Relaxed point defects in Pb2Ti3O8 (C2/m)

Each is one defect in a periodic cell, named by the atoms that it adds and removes. Nearby atoms may have rearranged, and its site needn't be the most stable one. Unless it was free, the lattice is the bulk crystal's, which may come from another functional.

One interstitial As atom (AsO40Pb10Ti15, charge -1), loosely relaxed in HSE06:
66
Lattice="-7.8605 -2.9997 4.7954 2.5994 -2.9997 9.6758 -6.1068 8.9991 -0.0283" pbc="T T T"
O -1.148 1.379 0.557
As -3.718 2.955 2.069
O -5.805 5.934 2.177
Ti -7.1 4.572 2.3
Ti -6.999 7.425 2.358
O -8.304 6.043 2.46
O -2.039 0.016 2.875
Pb -10.172 5.983 4
O -6.491 -1.635 4.238
O -6.709 1.632 4.156
O -6.759 4.394 4.175
O -0.481 -1.433 4.281
Ti -8.039 3.009 4.69
Pb -4.407 3.052 4.679
Ti -1.754 0.027 4.799
Ti -13.844 5.952 4.753
O -3.083 -1.304 5.28
O -2.904 1.414 5.336
O -9.161 1.574 5.337
O -9.272 4.29 5.294
O -2.806 4.562 5.365
Pb -5.577 0.043 5.474
Pb -5.728 5.961 5.549
Pb -11.649 2.746 5.75
O -7.471 3.025 6.619
O -7.391 -3.052 6.719
O -1.389 -0.051 6.745
O -7.521 6.005 6.93
O -7.293 -0.005 7.034
Ti -2.669 -1.565 7.176
Ti -8.53 -1.479 7.209
Ti -8.538 1.472 7.213
Ti -8.767 4.539 7.211
O -3.917 -3.027 7.309
Ti -2.518 1.556 7.261
O -3.769 3.022 7.423
O -9.726 -0.016 7.482
O -3.953 0.007 7.608
O -9.911 2.936 7.695
O -3.804 5.968 7.719
Pb -5.764 -3.116 8.808
Pb -5.731 3.126 8.785
Pb 0.331 -0.094 8.953
O -8.342 4.411 9.022
O -8.153 -1.753 9.083
O -2.409 -1.413 9.05
O -2.329 1.297 9.11
O -8.098 1.735 9.051
Ti -3.705 -0.028 9.484
Ti -9.51 2.979 9.624
O -4.987 -1.366 10.087
O -4.965 1.367 10.065
O -10.871 4.276 10.132
O -4.721 4.662 10.154
Pb -7.292 -0.023 10.387
Pb -1.23 -2.802 10.585
O -3.332 -0.007 11.452
O -9.145 3.027 11.546
O -3.186 -2.972 11.819
O -9.128 -0.049 11.949
Ti -4.398 -4.482 12.015
Ti -4.472 -1.606 12.002
Ti -10.356 1.427 12.061
O -5.67 -3.073 12.175
O -5.777 -0.003 12.479
O -9.963 1.666 13.922
